Relaxed point defects in SnSi9 (I-4)

Each is one defect in a periodic cell, named by the atoms that it adds and removes. Nearby atoms may have rearranged, and its site needn't be the most stable one. Unless it was free, the lattice is the bulk crystal's, which may come from another functional.

One Sn vacancy (Si45Sn4, charge +2), relaxed in r2SCAN:
49
Lattice="0 8.7688 -5.5536 8.7688 0 -5.5536 -4.3844 -4.3844 -8.3303" pbc="T T T"
Si 3.564 1.686 -16.666
Si 5.334 2.526 -15.377
Si 0.05 4.331 -15.306
Si 1.88 0.894 -15.189
Si 2.735 -0.966 -13.911
Si 0.925 2.638 -13.873
Sn 4.384 4.385 -13.88
Si 0.932 -1.84 -12.661
Si -0.909 1.866 -12.62
Si 4.39 0.013 -12.525
Si 2.543 3.443 -12.363
Si 6.226 5.322 -12.367
Si -2.402 5.357 -12.352
Si 5.225 -1.722 -11.157
Si 1.74 -3.46 -11.147
Sn 0.019 0.006 -11.124
Si 3.523 1.703 -11.09
Si -1.719 3.491 -11.109
Si 7.046 3.504 -11.109
Si 1.706 5.267 -11.119
Si 5.214 7.07 -11.124
Si 3.46 -2.526 -9.839
Si 5.34 2.523 -9.818
Si 3.415 6.238 -9.804
Si 0 4.44 -9.702
Si -1.84 -0.938 -9.636
Si 1.862 0.947 -9.608
Si 6.755 7.745 -9.491
Si -0.843 -2.686 -8.404
Si 2.663 -0.872 -8.355
Si 6.115 0.834 -8.33
Si -2.653 0.862 -8.345
Si 0.859 2.683 -8.335
Sn 4.377 4.38 -8.331
Si -0.899 6.158 -8.269
Si 2.647 7.917 -8.306
Si 0.935 -1.857 -7.066
Si 7.893 1.743 -7.064
Si -0.941 1.87 -7.071
Si 4.359 0.022 -6.966
Si 0.88 7.048 -6.985
Si 2.482 3.517 -6.847
Sn 0.005 0.009 -5.568
Si 3.492 1.758 -5.587
Si 1.673 5.339 -5.514
Si -0.008 4.343 -4.166
Si -1.857 -0.961 -4.099
Si 1.889 0.934 -4.083
Si 0.907 2.612 -2.762

One Sn vacancy (Si45Sn4, charge -2), relaxed in r2SCAN:
49
Lattice="0 8.7688 -5.5536 8.7688 0 -5.5536 -4.3844 -4.3844 -8.3303" pbc="T T T"
Si 3.469 1.759 -16.692
Si 5.331 2.497 -15.414
Si 0.056 4.346 -15.311
Si 1.948 0.809 -15.15
Si 2.799 -1.144 -13.952
Si 0.893 2.591 -13.877
Sn 4.39 4.37 -13.893
Si -2.692 5.059 -12.663
Si 0.99 -1.923 -12.634
Si -0.944 1.889 -12.567
Si 4.408 -0.092 -12.531
Si 2.521 3.432 -12.37
Si 6.193 5.392 -12.355
Si 1.779 -3.627 -11.197
Si 5.265 -1.89 -11.24
Sn 0.02 -0.036 -11.134
Si 3.533 1.673 -11.122
Si -1.714 3.593 -11.089
Si 7.048 3.553 -11.115
Si 1.703 5.27 -11.077
Si 5.249 7.128 -11.006
Si 3.442 -2.551 -9.89
Si 7.178 7.903 -9.854
Si 5.335 2.523 -9.829
Si 3.392 6.304 -9.761
Si 6.85 -1.025 -9.692
Si -1.827 -1.007 -9.615
Si 1.861 0.951 -9.598
Si -0.016 4.492 -9.628
Si 2.685 -0.887 -8.355
Si -2.653 0.837 -8.358
Si 6.133 0.817 -8.372
Si -0.871 -2.758 -8.305
Si 0.872 2.724 -8.303
Sn 4.382 4.411 -8.319
Si -0.856 6.28 -8.179
Si 2.567 7.963 -8.227
Si 0.941 -1.875 -7.073
Si -0.943 1.868 -7.051
Si 4.395 0.019 -6.964
Si 8.067 1.353 -7.037
Si 2.455 3.631 -6.792
Si 0.637 7.64 -6.715
Si 3.508 1.802 -5.6
Sn 0.008 -0.012 -5.542
Si 1.576 5.551 -5.529
Si 1.916 0.969 -4.083
Si -0.006 4.413 -4.137
Si 0.87 2.618 -2.775

One Sn vacancy (Si45Sn4, charge -4), loosely relaxed in r2SCAN:
49
Lattice="0 8.7688 -5.5536 8.7688 0 -5.5536 -4.3844 -4.3844 -8.3303" pbc="T T T"
Si 3.489 1.791 -16.741
Si 5.334 2.51 -15.432
Si 0.005 4.406 -15.311
Si 1.916 0.94 -15.163
Si 2.724 -0.951 -13.96
Si 0.865 2.673 -13.902
Sn 4.401 4.388 -13.905
Si -2.888 5.144 -12.651
Si 0.978 -1.873 -12.621
Si -0.966 1.87 -12.622
Si 4.38 -0.033 -12.495
Si 2.521 3.451 -12.388
Si 6.257 5.359 -12.379
Si 1.771 -3.595 -11.202
Si 5.289 -1.799 -11.162
Si -1.769 3.591 -11.2
Sn -0.013 -0.008 -11.127
Si 3.528 1.713 -11.108
Si 7.062 3.531 -11.109
Si 1.721 5.273 -11.104
Si 5.365 7.114 -11.038
Si 3.434 -2.517 -9.875
Si 7.289 8.012 -9.889
Si 5.35 2.502 -9.803
Si 3.471 6.294 -9.825
Si -0.036 4.416 -9.732
Si -1.868 -0.978 -9.605
Si 6.873 -0.965 -9.587
Si 1.857 0.941 -9.605
Si -2.678 0.862 -8.351
Si -0.978 -2.743 -8.284
Si 2.668 -0.882 -8.335
Si 6.184 0.885 -8.264
Si 0.875 2.697 -8.331
Sn 4.394 4.402 -8.324
Si -0.798 6.155 -8.267
Si 2.594 7.866 -8.267
Si 0.898 -1.884 -7.082
Si -0.937 1.857 -7.053
Si 4.417 -0.015 -6.941
Si 8.01 1.525 -6.778
Si 2.517 3.473 -6.8
Si 0.776 7.229 -6.801
Si 1.656 5.342 -5.616
Sn -0.003 -0.02 -5.528
Si 3.515 1.705 -5.546
Si 0.029 4.384 -4.144
Si 1.869 0.94 -4.01
Si 0.793 2.619 -2.707

One Sn vacancy (Si45Sn4, charge +1, atomic moments summing to 0.4 μB), loosely relaxed in r2SCAN:
49
Lattice="0 8.7688 -5.5536 8.7688 0 -5.5536 -4.3844 -4.3844 -8.3303" pbc="T T T"
Si 3.52 1.7 -16.664
Si 5.311 2.507 -15.375
Si 0.038 4.323 -15.296
Si 1.907 0.844 -15.17
Si 2.753 -1.044 -13.925
Si 0.922 2.608 -13.875
Sn 4.38 4.384 -13.878
Si 0.947 -1.874 -12.651
Si -0.923 1.857 -12.621
Si 4.378 -0.011 -12.535
Si 2.535 3.436 -12.364
Si 6.214 5.345 -12.363
Si -2.387 5.361 -12.308
Si 1.716 -3.518 -11.138
Si 5.195 -1.735 -11.147
Sn 0.016 -0.014 -11.132
Si 3.526 1.695 -11.094
Si -1.722 3.474 -11.087
Si 7.044 3.52 -11.113
Si 1.709 5.263 -11.108
Si 5.243 7.098 -11.091
Si 3.42 -2.539 -9.839
Si 5.341 2.527 -9.819
Si 3.425 6.257 -9.816
Si 6.9 -0.97 -9.662
Si -0.006 4.448 -9.689
Si -1.847 -0.952 -9.634
Si 1.855 0.944 -9.611
Si 6.915 7.822 -9.6
Si -0.852 -2.702 -8.385
Si 2.662 -0.874 -8.35
Si 6.127 0.835 -8.334
Si -2.657 0.855 -8.341
Si 0.862 2.687 -8.331
Sn 4.382 4.397 -8.333
Si -0.899 6.171 -8.264
Si 2.642 7.923 -8.313
Si 0.931 -1.864 -7.057
Si -0.944 1.872 -7.067
Si 4.366 0.025 -6.968
Si 7.985 1.596 -7.049
Si 0.813 7.214 -6.972
Si 2.473 3.561 -6.844
Sn 0.006 0.011 -5.564
Si 3.498 1.779 -5.602
Si 1.632 5.409 -5.542
Si -0.013 4.379 -4.165
Si 1.903 0.949 -4.096
Si 0.898 2.622 -2.785

One Sn vacancy (Si45Sn4, charge -1, atomic moments summing to 0.4 μB), loosely relaxed in r2SCAN:
49
Lattice="0 8.7688 -5.5536 8.7688 0 -5.5536 -4.3844 -4.3844 -8.3303" pbc="T T T"
Si 3.515 1.741 -16.657
Si 5.351 2.493 -15.373
Si 0.022 4.343 -15.279
Si 1.941 0.818 -15.153
Si 2.796 -1.119 -13.94
Si 0.895 2.592 -13.873
Sn 4.39 4.379 -13.879
Si 0.984 -1.897 -12.627
Si -0.951 1.882 -12.582
Si 4.398 -0.073 -12.52
Si -2.775 5.117 -12.503
Si 2.527 3.429 -12.373
Si 6.223 5.383 -12.367
Si 5.23 -1.823 -11.166
Si 1.739 -3.556 -11.119
Sn 0.01 -0.026 -11.12
Si 3.527 1.677 -11.115
Si 7.052 3.546 -11.119
Si -1.723 3.554 -11.085
Si 1.724 5.27 -11.098
Si 5.325 7.157 -11.045
Si 3.425 -2.52 -9.829
Si 5.339 2.525 -9.838
Si 3.462 6.289 -9.818
Si 6.852 -0.986 -9.681
Si 0 4.443 -9.679
Si 7.154 7.944 -9.68
Si -1.844 -1.005 -9.611
Si 1.861 0.948 -9.593
Si 6.138 0.839 -8.363
Si -0.963 -2.779 -8.29
Si 2.651 -0.878 -8.317
Si -2.65 0.83 -8.334
Si 0.875 2.711 -8.312
Sn 4.395 4.406 -8.332
Si -0.88 6.199 -8.282
Si 2.63 7.945 -8.316
Si 0.887 -1.892 -7.068
Si 8.049 1.431 -7.063
Si -0.934 1.867 -7.052
Si 4.395 0.041 -6.965
Si 0.718 7.405 -6.975
Si 2.47 3.615 -6.818
Si 3.52 1.811 -5.602
Si 1.595 5.514 -5.559
Sn 0.003 -0.007 -5.544
Si -0.003 4.416 -4.159
Si 1.917 0.976 -4.107
Si 0.88 2.629 -2.792

One Sn vacancy (Si45Sn4, charge -3, atomic moments summing to 0.4 μB), loosely relaxed in r2SCAN:
49
Lattice="0 8.7688 -5.5536 8.7688 0 -5.5536 -4.3844 -4.3844 -8.3303" pbc="T T T"
Si 3.484 1.784 -16.716
Si 5.335 2.505 -15.419
Si 0.019 4.385 -15.29
Si 1.934 0.879 -15.155
Si 2.758 -1.039 -13.945
Si 0.88 2.634 -13.89
Sn 4.397 4.384 -13.899
Si 0.981 -1.888 -12.613
Si -0.956 1.884 -12.595
Si -2.83 5.119 -12.634
Si 4.392 -0.056 -12.504
Si 2.525 3.441 -12.382
Si 6.232 5.375 -12.367
Si 1.758 -3.598 -11.172
Si 5.276 -1.828 -11.182
Si -1.751 3.593 -11.154
Sn -0.004 -0.013 -11.124
Si 3.531 1.696 -11.112
Si 7.055 3.541 -11.112
Si 1.715 5.269 -11.1
Si 5.325 7.13 -11.026
Si 3.434 -2.524 -9.871
Si 5.342 2.515 -9.814
Si 3.453 6.285 -9.819
Si 7.227 7.995 -9.844
Si -0.021 4.43 -9.702
Si -1.849 -0.99 -9.602
Si 6.858 -0.977 -9.631
Si 1.861 0.945 -9.6
Si -0.949 -2.75 -8.274
Si 2.672 -0.881 -8.337
Si -2.668 0.852 -8.349
Si 6.156 0.861 -8.308
Si 0.875 2.703 -8.319
Sn 4.394 4.407 -8.321
Si -0.838 6.181 -8.266
Si 2.619 7.907 -8.288
Si 0.913 -1.881 -7.078
Si -0.939 1.861 -7.05
Si 4.403 0.009 -6.948
Si 8.026 1.453 -6.892
Si 0.763 7.314 -6.874
Si 2.491 3.542 -6.801
Si 3.515 1.756 -5.565
Si 1.627 5.425 -5.577
Sn 0 -0.018 -5.533
Si 0.008 4.401 -4.14
Si 1.886 0.961 -4.046
Si 0.829 2.621 -2.731

One Si vacancy (Si44Sn5, charge +2), loosely relaxed in r2SCAN:
49
Lattice="0 8.7688 -5.5536 8.7688 0 -5.5536 -4.3844 -4.3844 -8.3303" pbc="T T T"
Si 3.484 1.699 -16.634
Si 5.288 2.525 -15.392
Si 0.006 4.28 -15.313
Si 1.837 0.899 -15.173
Si 2.643 -0.916 -13.915
Sn 4.368 4.398 -13.873
Si 0.9 2.616 -13.839
Sn -4.009 4.632 -13.369
Si 0.892 -1.871 -12.651
Si -0.968 1.854 -12.631
Si 4.34 -0.014 -12.536
Si 2.545 3.426 -12.361
Si 6.232 5.328 -12.37
Si 5.128 -1.814 -11.224
Si 1.674 -3.49 -11.109
Sn 0.017 -0.012 -11.092
Si 3.535 1.695 -11.066
Si -1.775 3.46 -11.144
Si 7.042 3.506 -11.111
Si 1.723 5.255 -11.115
Si 5.304 7.091 -11.086
Si 3.398 -2.531 -9.84
Si 5.36 2.503 -9.803
Si -0.051 4.448 -9.755
Si 3.461 6.25 -9.841
Si 6.861 -1.045 -9.719
Si -1.933 -0.918 -9.626
Si 1.858 0.945 -9.603
Si 6.978 7.872 -9.57
Si -0.613 -2.554 -8.627
Si 0.823 2.682 -8.365
Si 2.702 -0.847 -8.336
Si 6.145 0.807 -8.331
Si -2.687 0.886 -8.313
Sn 4.361 4.373 -8.342
Si -0.883 6.162 -8.259
Si 2.638 7.88 -8.338
Si 0.982 -1.853 -7.063
Si -0.947 1.866 -7.071
Si 7.926 1.766 -6.986
Si 4.409 0.003 -6.948
Si 2.475 3.47 -6.872
Si 0.938 7.03 -6.938
Sn -0.03 -0.011 -5.571
Si 3.467 1.724 -5.592
Si 1.674 5.262 -5.547
Si -0.031 4.382 -4.163
Si 1.85 0.919 -4.079
Si 0.851 2.642 -2.794

One Si vacancy (Si44Sn5, charge -2), loosely relaxed in r2SCAN:
49
Lattice="0 8.7688 -5.5536 8.7688 0 -5.5536 -4.3844 -4.3844 -8.3303" pbc="T T T"
Si 3.546 1.779 -16.667
Si 5.415 2.578 -15.434
Si 0.003 4.4 -15.302
Si 1.886 0.964 -15.169
Si 2.676 -0.885 -13.94
Si 0.853 2.677 -13.891
Sn 4.376 4.364 -13.883
Si 0.944 -1.837 -12.614
Si -0.978 1.994 -12.552
Si 4.408 -0.113 -12.491
Si 2.514 3.416 -12.376
Si 6.253 5.338 -12.381
Si 5.212 -2.052 -11.23
Si -1.729 3.841 -11.186
Si 1.713 -3.517 -11.125
Sn -0.067 0.026 -11.096
Si 3.504 1.652 -11.12
Si 7.061 3.51 -11.119
Si 1.729 5.26 -11.105
Si 5.325 7.099 -11.088
Si 5.319 2.489 -9.857
Si 3.415 -2.525 -9.818
Si 3.483 6.256 -9.849
Si 6.822 -1.074 -9.699
Si 0.034 4.402 -9.686
Si 7.049 7.933 -9.667
Si -1.857 -1.034 -9.551
Si 1.844 0.916 -9.592
Si -2.68 0.84 -8.356
Si 6.08 0.8 -8.4
Si 2.606 -0.914 -8.305
Si 0.883 2.669 -8.3
Sn 4.401 4.377 -8.336
Si -0.834 6.147 -8.285
Si 2.673 7.886 -8.34
Si -1.088 -2.925 -8.234
Sn -4.018 -4.017 -8.095
Si 0.821 -1.963 -7.101
Si -0.946 1.831 -7.056
Si 7.818 1.792 -7.081
Si 4.365 -0.012 -6.961
Si 0.933 7.052 -6.967
Si 2.525 3.477 -6.797
Sn -0.035 -0.072 -5.563
Si 3.509 1.719 -5.541
Si 1.72 5.337 -5.543
Si 0.013 4.414 -4.167
Si 1.835 0.924 -4.059
Si 0.853 2.673 -2.77

One Si vacancy (Si44Sn5, charge -4), loosely relaxed in r2SCAN:
49
Lattice="0 8.7688 -5.5536 8.7688 0 -5.5536 -4.3844 -4.3844 -8.3303" pbc="T T T"
Si 3.518 1.741 -16.661
Si 5.407 2.533 -15.448
Si -0.014 4.442 -15.234
Si 1.875 0.938 -15.147
Si 2.693 -0.891 -13.9
Si 0.848 2.676 -13.885
Sn 4.385 4.381 -13.935
Sn -3.854 4.625 -13.473
Si 0.949 -1.875 -12.606
Si -0.969 1.89 -12.582
Si 4.393 -0.028 -12.453
Si 2.512 3.473 -12.391
Si 6.245 5.327 -12.395
Si 5.321 -1.898 -11.293
Si -1.862 3.723 -11.349
Si 1.729 -3.537 -11.112
Sn -0.045 -0.013 -11.107
Si 3.497 1.723 -11.121
Si 7.052 3.508 -11.12
Si 1.681 5.289 -11.129
Si 5.318 7.08 -11.087
Si 3.491 -2.476 -9.892
Si 5.325 2.5 -9.822
Si -0.088 4.377 -9.803
Si 3.456 6.264 -9.848
Si 6.822 -0.987 -9.659
Si 7.046 7.898 -9.666
Si 1.849 0.932 -9.608
Si -1.842 -1.016 -9.539
Si -2.7 0.857 -8.354
Si 0.854 2.697 -8.364
Si 2.64 -0.903 -8.342
Si 6.133 0.849 -8.316
Sn 4.384 4.389 -8.33
Si -0.858 6.117 -8.345
Si 2.671 7.877 -8.303
Si -1.138 -2.847 -8.144
Si 0.83 -1.91 -7.132
Si -0.946 1.849 -7.071
Si 4.378 -0.013 -6.954
Si 7.896 1.75 -6.951
Si 0.888 7.002 -6.988
Si 2.506 3.442 -6.826
Sn -0.023 -0.034 -5.558
Si 1.706 5.28 -5.58
Si 3.503 1.701 -5.548
Si 0.01 4.38 -4.156
Si 1.849 0.918 -4.033
Si 0.862 2.657 -2.735

One Si vacancy (Si44Sn5, charge +1, atomic moments summing to 0.4 μB), loosely relaxed in r2SCAN:
49
Lattice="0 8.7688 -5.5536 8.7688 0 -5.5536 -4.3844 -4.3844 -8.3303" pbc="T T T"
Si 3.501 1.726 -16.662
Si 5.301 2.51 -15.382
Si 0.017 4.337 -15.332
Si 1.852 0.92 -15.191
Si 2.653 -0.902 -13.923
Si 0.896 2.65 -13.879
Sn 4.369 4.394 -13.876
Si 0.903 -1.858 -12.659
Si -0.939 1.862 -12.644
Si 4.342 -0.014 -12.523
Si 2.534 3.427 -12.364
Si 6.238 5.331 -12.375
Si 5.117 -1.808 -11.191
Si 1.688 -3.498 -11.135
Sn -0.006 -0.004 -11.105
Si 3.529 1.695 -11.06
Si -1.759 3.444 -11.123
Si 7.046 3.504 -11.115
Si 1.718 5.267 -11.121
Si 5.343 7.11 -11.088
Si 3.481 6.256 -9.86
Si 3.376 -2.529 -9.831
Si 5.362 2.502 -9.799
Si 6.856 -1.033 -9.703
Si -0.036 4.442 -9.741
Si -1.892 -0.941 -9.64
Si 1.845 0.929 -9.606
Si 7.076 7.934 -9.624
Si -0.972 -2.764 -8.432
Si 0.823 2.669 -8.356
Si 2.672 7.881 -8.35
Si 2.61 -0.893 -8.315
Si -2.685 0.85 -8.32
Si 6.136 0.804 -8.315
Sn 4.368 4.381 -8.347
Si -0.868 6.172 -8.255
Sn -3.767 -4.017 -7.801
Si 0.834 -1.927 -7.089
Si -0.955 1.848 -7.067
Si 4.367 -0.018 -6.957
Si 7.943 1.777 -6.985
Si 2.481 3.473 -6.875
Si 0.964 7.053 -6.948
Sn -0.027 -0.032 -5.569
Si 3.473 1.724 -5.593
Si 1.69 5.28 -5.554
Si -0.021 4.393 -4.176
Si 1.851 0.919 -4.083
Si 0.86 2.659 -2.801

One Si vacancy (Si44Sn5, charge -1, atomic moments summing to 0.4 μB), loosely relaxed in r2SCAN:
49
Lattice="0 8.7688 -5.5536 8.7688 0 -5.5536 -4.3844 -4.3844 -8.3303" pbc="T T T"
Si 3.528 1.752 -16.678
Si 5.341 2.493 -15.362
Si 0.022 4.382 -15.352
Si 1.862 0.962 -15.184
Si 2.661 -0.864 -13.939
Si 0.877 2.693 -13.903
Sn 4.378 4.39 -13.88
Si 0.945 -1.866 -12.632
Si -0.928 1.877 -12.616
Si 4.345 -0.034 -12.475
Si 2.513 3.45 -12.367
Si 6.247 5.343 -12.37
Si 5.123 -1.875 -11.214
Si 1.737 -3.522 -11.144
Sn -0.012 -0.005 -11.108
Si 3.499 1.708 -11.088
Si -1.693 3.465 -11.062
Si 7.046 3.517 -11.116
Si 1.696 5.274 -11.125
Si 5.359 7.116 -11.086
Si 3.478 6.26 -9.875
Si 3.392 -2.51 -9.807
Si 5.339 2.494 -9.814
Si 6.815 -1.051 -9.683
Si 0.009 4.416 -9.677
Si 7.123 7.951 -9.661
Si -1.876 -0.972 -9.621
Si 1.847 0.925 -9.58
Si -1.075 -2.843 -8.419
Si 2.678 7.874 -8.364
Si 2.57 -0.921 -8.295
Si -2.693 0.821 -8.312
Si 6.12 0.802 -8.344
Si 0.862 2.668 -8.31
Sn 4.378 4.386 -8.347
Si -0.851 6.165 -8.269
Sn -3.843 -3.991 -8.016
Si 0.749 -1.948 -7.091
Si -0.96 1.848 -7.052
Si 4.356 -0.024 -6.956
Si 7.894 1.816 -7.021
Si 0.961 7.065 -6.954
Si 2.519 3.458 -6.822
Sn -0.068 -0.048 -5.56
Si 3.502 1.709 -5.559
Si 1.71 5.301 -5.571
Si 0.005 4.403 -4.18
Si 1.837 0.91 -4.075
Si 0.86 2.672 -2.807

One Si vacancy (Si44Sn5, charge -3, atomic moments summing to 0.4 μB), loosely relaxed in r2SCAN:
49
Lattice="0 8.7688 -5.5536 8.7688 0 -5.5536 -4.3844 -4.3844 -8.3303" pbc="T T T"
Si 3.532 1.762 -16.664
Si 5.41 2.554 -15.439
Si -0.001 4.427 -15.28
Si 1.883 0.95 -15.157
Si 2.688 -0.89 -13.919
Si 0.846 2.68 -13.896
Sn 4.375 4.369 -13.909
Si 0.953 -1.856 -12.606
Si -0.977 1.952 -12.569
Si 4.402 -0.076 -12.469
Si 2.506 3.44 -12.384
Si 6.248 5.334 -12.394
Si -1.803 3.794 -11.268
Si 5.262 -1.965 -11.23
Si 1.729 -3.534 -11.123
Sn -0.06 0.011 -11.106
Si 3.5 1.685 -11.122
Si 7.058 3.511 -11.123
Si 1.701 5.271 -11.115
Si 5.315 7.085 -11.087
Si 3.444 -2.498 -9.844
Si 5.322 2.495 -9.847
Si 3.465 6.256 -9.849
Si 6.825 -1.024 -9.668
Si -0.029 4.385 -9.745
Si 7.044 7.907 -9.678
Si 1.844 0.927 -9.601
Si -1.844 -1.029 -9.545
Si -2.691 0.842 -8.355
Si 6.108 0.834 -8.359
Si 2.624 -0.897 -8.317
Si 0.867 2.684 -8.328
Sn 4.394 4.38 -8.333
Si -0.843 6.129 -8.317
Si 2.671 7.883 -8.325
Si -1.089 -2.888 -8.19
Sn -3.951 -4.091 -8.025
Si 0.837 -1.934 -7.117
Si -0.948 1.835 -7.063
Si 4.379 -0.008 -6.958
Si 7.854 1.77 -7.017
Si 0.909 7.021 -6.984
Si 2.516 3.456 -6.809
Sn -0.027 -0.058 -5.558
Si 1.714 5.309 -5.562
Si 3.513 1.712 -5.54
Si 0.011 4.399 -4.161
Si 1.842 0.927 -4.045
Si 0.857 2.668 -2.748

One interstitial Sn atom (Si45Sn6, charge +2), loosely relaxed in r2SCAN:
51
Lattice="0 8.7688 -5.5536 8.7688 0 -5.5536 -4.3844 -4.3844 -8.3303" pbc="T T T"
Si 3.59 1.706 -16.671
Si 5.369 2.474 -15.345
Si 0.021 4.343 -15.27
Si 1.883 1.003 -15.209
Si 2.677 -0.799 -13.911
Si 0.935 2.683 -13.868
Sn 4.451 4.363 -13.867
Si -0.859 1.802 -12.652
Si 0.95 -1.863 -12.603
Si 3.584 -2.676 -12.511
Si 4.407 0.071 -12.456
Si 2.572 3.465 -12.375
Sn -2.401 5.262 -12.365
Si 6.31 5.304 -12.37
Si 1.732 -3.533 -11.081
Sn 0.062 0.009 -11.101
Si 3.537 1.76 -11.068
Si 7.104 3.496 -11.112
Si 1.753 5.261 -11.123
Si 5.312 7.034 -11.122
Si 5.272 -1.585 -10.972
Si -1.579 3.289 -11.013
Si 3.506 6.219 -9.859
Si 5.383 2.529 -9.825
Si 3.467 -2.516 -9.745
Si 0.083 4.331 -9.717
Si -1.81 -0.907 -9.62
Si 1.908 0.941 -9.586
Si 6.965 7.805 -9.623
Si -0.699 -2.591 -8.458
Si -0.849 6.021 -8.369
Si 2.734 7.861 -8.376
Si 2.718 -0.838 -8.297
Si -2.621 0.853 -8.301
Si 6.144 0.898 -8.311
Si 0.943 2.654 -8.298
Sn 4.414 4.369 -8.33
Si 1.059 6.698 -7.19
Si -0.887 1.862 -7.05
Si 7.88 1.878 -7.053
Si 1.007 -1.842 -7.049
Si 4.455 -0.013 -6.932
Si 2.597 3.39 -6.808
Sn 0.056 8.537 -5.78
Sn 0.045 0.007 -5.561
Si 3.546 1.663 -5.539
Si 1.787 5.185 -5.549
Si 0.043 4.362 -4.169
Si -1.745 -0.901 -3.984
Si 1.9 0.915 -4.033
Si 0.937 2.664 -2.764

One interstitial Sn atom (Si45Sn6, charge -2), relaxed in r2SCAN:
51
Lattice="0 8.7688 -5.5536 8.7688 0 -5.5536 -4.3844 -4.3844 -8.3303" pbc="T T T"
Si 3.483 1.667 -16.665
Si 5.291 2.514 -15.406
Si -0.177 4.366 -15.183
Si 1.835 0.937 -15.139
Si 0.842 2.666 -13.902
Sn 4.357 4.389 -13.91
Si 2.634 -0.848 -13.837
Sn 3.632 -3.442 -12.89
Si -0.966 1.841 -12.653
Si 0.916 -1.885 -12.563
Si 4.368 0.029 -12.467
Si 2.501 3.422 -12.41
Si 6.281 5.262 -12.42
Si -2.494 5.358 -12.299
Si -1.741 3.451 -11.158
Si 1.69 5.223 -11.156
Si 5.292 6.99 -11.185
Sn -0.029 0.012 -11.103
Si 3.507 1.73 -11.098
Si 7.075 3.474 -11.125
Si 1.537 -3.535 -10.973
Si 5.257 -1.67 -11.049
Si 3.51 6.128 -9.965
Si 3.402 -2.517 -9.845
Si 5.355 2.481 -9.832
Si -0.025 4.317 -9.781
Si -1.868 -0.914 -9.568
Si 6.939 -0.921 -9.572
Si 1.871 0.921 -9.604
Si 6.661 7.719 -9.452
Si 2.762 7.74 -8.491
Si -0.898 6.018 -8.407
Si -0.878 -2.623 -8.264
Si 2.702 -0.866 -8.32
Si -2.7 0.892 -8.325
Si 6.133 0.866 -8.306
Si 0.885 2.648 -8.347
Sn 4.403 4.341 -8.34
Si 1.023 6.64 -7.274
Si 0.987 -1.834 -7.053
Si -0.925 1.836 -7.067
Si 7.819 1.943 -7.083
Si 4.419 -0.02 -6.946
Si 2.537 3.381 -6.83
Si 1.722 5.198 -5.599
Sn 0.022 -0.008 -5.54
Si 3.522 1.669 -5.542
Si 0.009 4.385 -4.192
Si 1.893 0.892 -4.027
Si 0.924 2.683 -2.785
Sn 1.149 0.248 -0.96

One interstitial Sn atom (Si45Sn6, charge +1, atomic moments summing to 0.3 μB), loosely relaxed in r2SCAN:
51
Lattice="0 8.7688 -5.5536 8.7688 0 -5.5536 -4.3844 -4.3844 -8.3303" pbc="T T T"
Si 3.593 1.707 -16.687
Si 5.367 2.474 -15.353
Si 0.018 4.347 -15.27
Si 1.889 1.014 -15.22
Si 2.675 -0.772 -13.922
Si 0.934 2.685 -13.875
Sn 4.454 4.368 -13.877
Si -0.865 1.809 -12.652
Si 0.966 -1.857 -12.606
Si 3.542 -2.642 -12.52
Si 4.407 0.066 -12.46
Si 2.58 3.46 -12.38
Sn -2.431 5.269 -12.375
Si 6.318 5.296 -12.37
Si 1.73 -3.534 -11.075
Sn 0.062 0.012 -11.104
Si 3.543 1.754 -11.07
Si 7.111 3.488 -11.109
Si 1.757 5.256 -11.126
Si 5.325 7.024 -11.123
Si 5.267 -1.583 -10.966
Si -1.587 3.3 -11.022
Si 3.509 6.22 -9.864
Si 3.456 -2.505 -9.752
Si 5.384 2.527 -9.822
Si 0.084 4.328 -9.717
Si -1.814 -0.903 -9.619
Si 1.909 0.94 -9.586
Si 6.968 7.818 -9.625
Si -0.711 -2.589 -8.454
Si -0.837 6.022 -8.362
Si 2.736 7.852 -8.375
Si 2.712 -0.835 -8.287
Si -2.621 0.861 -8.299
Si 6.143 0.898 -8.303
Si 0.949 2.655 -8.298
Sn 4.414 4.372 -8.329
Si 1.08 6.668 -7.19
Si 1.001 -1.844 -7.045
Si -0.878 1.855 -7.049
Si 7.868 1.885 -7.033
Si 4.457 -0.02 -6.924
Si 2.603 3.379 -6.804
Sn 0.046 8.531 -5.805
Sn 0.048 0.003 -5.548
Si 3.552 1.656 -5.53
Si 1.797 5.171 -5.547
Si 0.055 4.352 -4.166
Si -1.747 -0.902 -3.969
Si 1.902 0.913 -4.022
Si 0.932 2.656 -2.753

One interstitial Sn atom (Si45Sn6, charge -1, atomic moments summing to 0.3 μB), relaxed in r2SCAN:
51
Lattice="0 8.7688 -5.5536 8.7688 0 -5.5536 -4.3844 -4.3844 -8.3303" pbc="T T T"
Si 3.491 1.67 -16.658
Si 5.296 2.513 -15.397
Si -0.152 4.363 -15.191
Si 1.831 0.947 -15.147
Si 0.844 2.667 -13.89
Sn 4.361 4.386 -13.901
Si 2.624 -0.841 -13.845
Sn 3.64 -3.427 -12.903
Si 0.905 -1.884 -12.568
Si -0.954 1.829 -12.641
Si 4.367 0.024 -12.471
Si 2.505 3.423 -12.406
Si 6.28 5.268 -12.42
Si -2.483 5.35 -12.284
Si 1.694 5.222 -11.153
Si 5.295 6.995 -11.182
Sn -0.028 0.005 -11.092
Si 3.505 1.727 -11.097
Si -1.731 3.444 -11.141
Si 7.07 3.477 -11.128
Si 1.549 -3.542 -10.987
Si 5.248 -1.677 -11.048
Si 3.512 6.131 -9.963
Si 3.4 -2.525 -9.837
Si 5.346 2.491 -9.836
Si -0.015 4.325 -9.773
Si -1.875 -0.919 -9.573
Si 6.941 -0.929 -9.58
Si 1.867 0.922 -9.602
Si 6.679 7.717 -9.457
Si 2.76 7.743 -8.482
Si -0.893 6.023 -8.4
Si -0.883 -2.633 -8.279
Si 2.691 -0.87 -8.324
Si -2.699 0.888 -8.324
Si 6.118 0.862 -8.321
Si 0.883 2.65 -8.342
Sn 4.398 4.345 -8.341
Si 1.031 6.643 -7.259
Si 0.978 -1.848 -7.054
Si -0.926 1.836 -7.066
Si 7.799 1.949 -7.096
Si 4.413 -0.022 -6.95
Si 2.537 3.388 -6.832
Si 3.518 1.668 -5.55
Si 1.726 5.196 -5.589
Sn 0.021 -0.009 -5.545
Si 0.002 4.386 -4.195
Si 1.893 0.892 -4.036
Si 0.914 2.679 -2.792
Sn 1.155 0.274 -0.961
